Relaxed structures: amorphous Fe72B20C8

A learned potential made each cell by melting and quenching, and DFT then relaxed it at 0 K.

A cell of the glass, with its volume free (20 B, 8 C and 72 Fe atoms), relaxed in r2SCAN:
100
Lattice="9.9835 0 0 0 9.9835 0 0 0 9.9835" pbc="T T T"
Fe 0.013 5.468 0.109
B 7.764 5.683 0.142
Fe 3.404 1.969 0.292
C 4.266 3.791 0.414
Fe 2.236 4.012 0.372
Fe 7.997 3.716 0.546
Fe 5.892 2.533 0.594
Fe 1.141 7.828 0.558
B 1.225 2.124 0.768
Fe 8.694 7.402 0.787
B 9.438 2.28 0.865
C 6.198 0.628 1.046
Fe 4.008 8.349 0.95
Fe 6.31 6.972 1.128
B 1.833 5.816 1.324
Fe 7.959 1.083 1.393
Fe 4.057 5.672 1.354
Fe 2.022 9.964 1.63
Fe 4.475 0.597 1.945
Fe 0.364 3.971 1.876
B 8.552 5.338 1.869
Fe 4.354 3.419 2.351
Fe 6.741 9.188 2.394
Fe 6.459 4.848 2.48
Fe 9.322 9.089 2.463
Fe 0.169 1.394 2.564
Fe 2.31 2.306 2.556
Fe 0.278 6.398 2.636
Fe 8.302 3.019 2.74
Fe 2.616 7.223 2.789
Fe 6.22 1.835 3.125
Fe 7.914 7.061 3.096
B 3.589 9.093 3.083
Fe 2.462 4.802 3.23
Fe 5.083 7.401 3.192
B 8.225 0.806 3.335
C 4.56 5.422 3.269
Fe 1.389 8.986 3.791
B 9.674 7.762 4.101
Fe 3.397 0.948 4.228
B 6.867 3.611 4.227
Fe 8.676 4.844 4.235
Fe 0.72 3.388 4.252
B 6.698 8.037 4.354
B 2.851 3.002 4.48
Fe 5.473 9.74 4.454
Fe 4.74 3.964 4.642
Fe 6.321 5.865 4.747
Fe 0.412 0.965 4.873
Fe 3.682 6.154 4.929
Fe 8.207 9.415 4.879
Fe 8.274 2.087 4.999
Fe 3.362 8.54 5.142
Fe 0.776 6.025 5.179
Fe 5.916 2.021 5.517
Fe 8.361 7.098 5.54
B 1.709 2.315 5.82
Fe 0.398 8.455 5.969
Fe 2.492 4.326 6.084
Fe 7.06 4.081 6.181
Fe 3.718 2.249 6.346
Fe 6.011 7.87 6.272
Fe 2.145 0.235 6.449
Fe 9.758 3.4 6.446
B 8.902 5.303 6.426
C 4.144 7.319 6.391
B 5.046 3.715 6.653
Fe 4.653 0.132 6.856
Fe 7.024 0.503 6.885
B 7.209 6.039 6.854
Fe 2.253 7.008 6.995
B 7.913 2.461 7.1
Fe 9.527 0.981 7.168
Fe 4.96 5.668 7.226
Fe 8.291 8.734 7.579
C 2.839 5.264 7.748
Fe 0.924 4.928 7.871
Fe 1.901 2.29 8.027
Fe 5.914 2.457 8.046
Fe 9.383 6.721 8.001
B 6.198 8.94 8.08
C 1.128 0.573 8.23
Fe 4.243 8.05 8.154
Fe 0.816 8.767 8.212
B 3.914 1.551 8.288
Fe 8.112 4.572 8.291
Fe 3.847 3.795 8.444
Fe 6.774 6.882 8.647
C 2.392 8.005 8.85
Fe 7.983 1.686 9.053
Fe 0.048 3.118 9.132
Fe 2.722 9.939 9.203
Fe 5.253 0.316 9.355
Fe 2.775 6.235 9.359
C 9.356 8.496 9.354
B 4.841 6.711 9.628
Fe 5.805 4.82 9.706
B 5.648 8.285 9.653
Fe 9.98 0.382 9.949
Fe 7.493 9.216 9.871

A cell of the glass, with its volume free (20 B, 8 C and 72 Fe atoms), relaxed in r2SCAN:
100
Lattice="10.0131 0 0 0 10.0131 0 0 0 10.0131" pbc="T T T"
Fe 9.563 8.748 0.137
Fe 5.148 9.408 0.109
Fe 6.382 1.715 0.173
Fe 0.798 6.509 0.162
B 7.258 9.721 0.33
Fe 6.533 4.184 0.427
Fe 2.757 9.252 0.837
C 8.188 2.496 0.953
Fe 0.218 2.298 1.344
Fe 2.511 3.503 1.299
C 2.4 5.645 1.309
Fe 4.513 5.315 1.383
Fe 7.502 8 1.472
B 0.757 0.08 1.604
B 4.36 0.64 1.638
B 9.029 6.527 1.613
Fe 8.596 0.599 1.745
Fe 4.719 2.769 1.745
Fe 8.817 4.349 1.831
Fe 5.051 7.674 1.82
Fe 6.24 0.047 2.272
Fe 2.703 7.292 2.296
Fe 9.968 8.236 2.349
Fe 2.524 1.213 2.374
Fe 0.733 5.715 2.436
Fe 6.775 5.765 2.406
Fe 7.042 2.671 2.57
B 1.833 9.209 2.742
B 8.298 9.179 3.133
Fe 3.029 4.938 3.163
B 3.365 2.951 3.376
Fe 1.27 3.27 3.396
Fe 4.04 9.268 3.404
Fe 0.314 0.48 3.694
Fe 6.647 8.101 3.744
Fe 5.302 4.041 3.848
B 7.759 4.394 3.819
B 9.644 4.507 3.827
Fe 4.901 1.588 3.936
Fe 9.02 2.573 3.893
Fe 8.782 6.405 3.872
Fe 4.566 6.478 4.142
Fe 7.411 0.684 4.199
C 2.654 6.621 4.181
Fe 1.244 7.923 4.309
B 2.297 9.758 4.344
Fe 1.192 5.499 4.712
B 5.689 9.733 4.71
Fe 2.543 1.676 4.866
Fe 8.99 8.641 5.01
Fe 7.1 2.941 5.234
C 7.55 7.347 5.214
Fe 6.685 5.588 5.284
C 4.837 4.971 5.539
Fe 0.73 3.062 5.642
Fe 3.087 4.003 5.711
Fe 9.097 0.87 5.77
Fe 5.576 7.873 5.769
B 5.823 1.273 5.859
Fe 8.928 4.631 5.868
Fe 4.02 9.924 5.928
Fe 2.96 7.699 6.039
B 4.171 1.98 6.08
C 8.86 2.701 6.135
Fe 1.298 9.723 6.121
B 1.01 4.975 6.532
Fe 0.426 7.05 6.496
Fe 6.943 9.642 6.589
Fe 5.366 3.466 6.706
Fe 8.159 6.943 6.956
Fe 4.614 5.947 7.208
Fe 2.593 1.844 7.435
B 1.73 3.689 7.382
Fe 7.494 1.891 7.475
Fe 9.388 9.332 7.628
Fe 0.121 2.023 7.72
B 6.352 6.873 7.747
C 1.255 0.25 7.905
Fe 7.019 4.874 7.868
C 3.32 7.488 7.916
Fe 5.081 1.256 7.975
Fe 2.31 5.691 7.963
Fe 5.089 8.437 7.988
Fe 9.792 5.214 8.153
Fe 3.14 9.637 8.318
Fe 1.411 8.157 8.444
B 9.469 7.362 8.527
B 6.223 3.103 8.62
B 6.666 0.1 8.688
Fe 7.494 8.286 8.869
Fe 4.313 4.017 9.049
Fe 1.358 3.422 9.326
Fe 8.553 3.468 9.313
Fe 8.644 0.986 9.431
Fe 1.092 0.833 9.686
Fe 8.254 6.101 9.797
Fe 5.863 6.549 9.771
Fe 3.434 7.08 9.779
Fe 3.521 1.603 9.912
B 2.601 5.077 9.895

A cell of the glass, with its volume free (20 B, 8 C and 72 Fe atoms), relaxed in r2SCAN:
100
Lattice="10.0236 0 0 0 10.0236 0 0 0 10.0236" pbc="T T T"
B 2.538 0.06 0.057
B 5.989 7.535 0.244
Fe 4.326 8.925 0.248
Fe 3.417 4.188 0.27
Fe 1.74 6.068 0.291
B 6.757 3.697 0.367
Fe 7.115 9.317 0.369
Fe 9.855 7.893 0.488
Fe 2.015 2.198 0.75
B 8.281 4.908 0.811
Fe 4.443 6.377 0.98
B 5.349 0.575 1.101
B 8.715 0.899 1.139
Fe 0.727 0.073 1.233
Fe 0.446 4.108 1.195
B 9.713 6.019 1.345
Fe 7.746 6.945 1.302
Fe 5.234 2.742 1.396
Fe 8.269 2.952 1.538
Fe 2.379 8.15 1.496
B 0.083 2.01 1.653
Fe 3.238 0.445 2.012
C 4.625 4.698 1.965
Fe 6.547 4.949 2.131
Fe 6.994 1.029 2.318
Fe 5.691 8.641 2.266
Fe 8.52 9.125 2.432
Fe 2.933 3.902 2.541
Fe 8.921 4.955 2.943
Fe 0.046 7.384 2.853
Fe 4.951 1.192 3.334
Fe 0.88 2.983 3.33
B 7.389 3.313 3.286
C 1.872 7.755 3.355
Fe 9.127 1.203 3.52
Fe 7.406 7.136 3.623
Fe 1.312 9.779 3.617
Fe 5.082 3.568 3.69
Fe 1.733 5.738 3.676
Fe 3.659 8.456 3.802
Fe 4.852 6.107 3.888
C 3.267 0.368 4.054
C 5.619 7.87 4.231
C 0.299 4.607 4.307
B 3.333 4.593 4.513
Fe 6.843 9.537 4.534
Fe 3.037 2.329 4.627
Fe 7.055 4.912 4.647
Fe 6.831 2.004 4.679
Fe 9.184 8.877 4.863
Fe 8.964 3.404 4.984
Fe 9.381 6.201 5.049
Fe 1.305 7.671 5.226
Fe 4.741 0.385 5.521
B 5.108 2.35 5.572
Fe 0.851 1.578 5.674
Fe 1.631 4.179 5.708
Fe 2.498 9.852 5.834
Fe 8.477 1.125 5.948
Fe 3.094 6.189 5.93
Fe 4.761 4.261 5.98
Fe 6.981 7.333 6.012
Fe 4.506 8.05 6.05
C 6.463 5.181 6.374
B 6.158 9.285 6.468
B 9.093 7.529 6.714
Fe 7.015 3.264 6.892
Fe 3.669 2.085 7.031
Fe 8.253 5.486 7.05
B 2.444 8.058 7.018
Fe 0.527 9.17 6.997
Fe 9.711 2.982 7.234
B 1.814 2.917 7.303
Fe 8.037 9.306 7.326
Fe 6.045 1.087 7.462
Fe 5.357 6.088 7.529
Fe 0.978 6.431 7.497
B 9.711 0.94 7.6
Fe 3.154 4.664 7.824
C 9.725 4.754 7.94
B 8.156 1.685 8.014
Fe 3.603 9.683 7.993
Fe 5.707 8.449 8.243
Fe 1.609 1.119 8.445
B 9.681 7.884 8.395
Fe 3.491 7.099 8.556
Fe 5.307 3.468 8.739
Fe 7.687 7.411 8.725
B 2.826 2.848 8.796
Fe 1.115 4.009 8.948
Fe 8.249 3.778 9.013
Fe 1.629 8.538 9.088
C 4.478 5.394 9.157
B 5.556 0.187 9.269
Fe 9.251 9.79 9.287
Fe 9.382 5.909 9.383
Fe 4.065 1.472 9.648
Fe 9.678 2.034 9.617
Fe 6.498 5.546 9.592
Fe 6.951 1.681 9.731

A cell of the glass, with its volume free (20 B, 8 C and 72 Fe atoms), relaxed in r2SCAN:
100
Lattice="9.995 0 0 0 9.995 0 0 0 9.995" pbc="T T T"
B 6.798 6.104 0.031
Fe 1.29 6.571 0.136
Fe 6.26 0.195 0.175
Fe 3.602 3.169 0.229
Fe 1.113 3.871 0.507
Fe 5.169 4.919 0.452
B 3.423 6.345 0.568
Fe 8.549 9.523 0.846
Fe 1.233 9.453 1.01
Fe 6.009 2.601 1.131
Fe 8.728 3.485 1.179
Fe 0.023 1.52 1.277
Fe 3.928 1.028 1.488
B 7.808 1.452 1.487
B 1.978 2.233 1.491
Fe 6.649 7.757 1.502
B 0.019 5.299 1.649
Fe 3.126 8.084 1.621
B 4.98 9.116 1.593
Fe 7.392 5.216 1.824
Fe 9.524 7.43 1.796
Fe 2.24 5.577 2.099
Fe 4.736 6.305 2.314
Fe 6.596 0.242 2.68
Fe 3.267 3.304 2.778
Fe 0.62 3.489 2.831
B 7.886 8.577 2.826
Fe 9.259 0.137 3.216
Fe 1.599 1.045 3.231
Fe 7.858 2.637 3.243
Fe 5.621 4.236 3.223
C 3.541 1.441 3.341
Fe 1.272 8.354 3.468
Fe 3.673 9.519 3.513
C 3.713 5.155 3.596
Fe 5.607 8.243 3.577
Fe 9.444 5.632 3.661
Fe 7.292 6.678 3.69
B 9.167 7.899 3.802
Fe 5.33 1.9 3.915
B 9.733 1.971 4.013
B 7.536 4.548 3.976
Fe 3.184 7.056 4.098
Fe 1.769 4.986 4.409
Fe 7.878 9.098 4.928
Fe 1.397 2.685 5.14
Fe 5.04 5.928 5.129
Fe 3.266 1.392 5.222
Fe 9.183 3.648 5.179
Fe 3.958 3.772 5.179
B 4.445 8.124 5.219
Fe 7.429 1.343 5.292
B 8.573 7.158 5.27
B 1.667 7.128 5.393
Fe 6.361 3.505 5.642
Fe 5.28 9.952 5.575
Fe 0.141 8.534 5.704
Fe 9.954 0.915 5.819
Fe 7.555 5.489 5.793
Fe 2.6 9.069 5.827
Fe 6.413 7.668 5.959
Fe 0.145 6.049 6.102
B 4.923 2.054 6.231
B 0.88 4.184 6.371
Fe 2.586 5.528 6.442
C 1.842 1.272 6.574
C 6.945 9.713 6.556
B 4.44 5.011 6.96
Fe 4.117 7.345 7.137
Fe 8.124 2.627 7.311
Fe 2.934 3.107 7.269
Fe 8.454 7.442 7.335
C 6.968 4.268 7.364
Fe 3.709 0.704 7.555
Fe 8.846 4.831 7.611
Fe 1.571 7.383 7.634
Fe 8.573 9.973 7.689
Fe 6.107 1.162 7.821
Fe 0.459 2.409 7.844
Fe 1.256 9.891 7.828
Fe 6.123 5.988 7.95
C 2.874 8.773 8.032
Fe 5.965 8.795 7.987
Fe 5.224 3.358 8.123
C 9.945 6.494 8.227
Fe 1.071 4.859 8.286
Fe 3.368 5.346 8.78
C 2.175 3.456 8.966
B 9.256 3.595 9.203
Fe 9.911 8.328 9.199
B 2.954 7.632 9.267
B 9.989 0.492 9.385
Fe 7.199 4.11 9.353
Fe 7.532 7.893 9.401
Fe 2.077 1.451 9.537
B 4.676 1.538 9.454
Fe 8.203 1.697 9.48
Fe 3.812 9.524 9.622
Fe 8.942 5.82 9.834
Fe 5.05 7.402 9.815
